Relaxed crystal structures

KAg2AsO4 (I-42m), relaxed in PBE:
{"group": "I-42m", "cell": {"a": 5.992, "c": 7.193}, "sites": [["K", "2a", 0, 0, 0], ["Ag", "4d", 0, 0.5, 0.25], ["As", "2b", 0, 0, 0.5], ["O", "8i", 0.1673, 0.1673, 0.6372]]}

K3LiPd2O6 (C2/m), relaxed in PBE:
{"group": "C2/m", "cell": {"a": 5.52, "b": 9.573, "c": 6.159, "beta": 107.4}, "sites": [["Pd", "4g", 0, 0.1668, 0], ["Li", "2b", 0, 0.5, 0], ["K", "2c", 0, 0, 0.5], ["K", "4h", 0, 0.3395, 0.5], ["O", "4i", 0.2093, 0, 0.1731], ["O", "8j", 0.2338, 0.3249, 0.1758]]}

K3BiO4 (I-42m), relaxed in PBE:
{"group": "I-42m", "cell": {"a": 5.882, "c": 11.077}, "sites": [["K", "2a", 0, 0, 0], ["K", "4d", 0, 0.5, 0.25], ["Bi", "2b", 0, 0, 0.5], ["O", "8i", 0.1996, 0.1996, 0.6055]]}

K3BiO4 (P-1), relaxed in PBE:
{"group": "P-1", "cell": {"a": 6.016, "b": 6.681, "c": 9.499, "alpha": 92.46, "beta": 71.71, "gamma": 117.01}, "sites": [["Bi", "2i", 0.9778, 1.0428, 0.1857], ["O", "2i", 0.1522, 0.228, 0.9523], ["O", "2i", 0.6994, 0.832, 0.38], ["O", "2i", 0.3155, 1.0493, 0.1901], ["O", "2i", 0.9852, 0.3363, 0.2677], ["K", "2i", 0.5589, 0.41, 0.3166], ["K", "2i", 0.3078, 0.6821, 1.0555], ["K", "2i", 0.2123, 0.8167, 0.438]]}
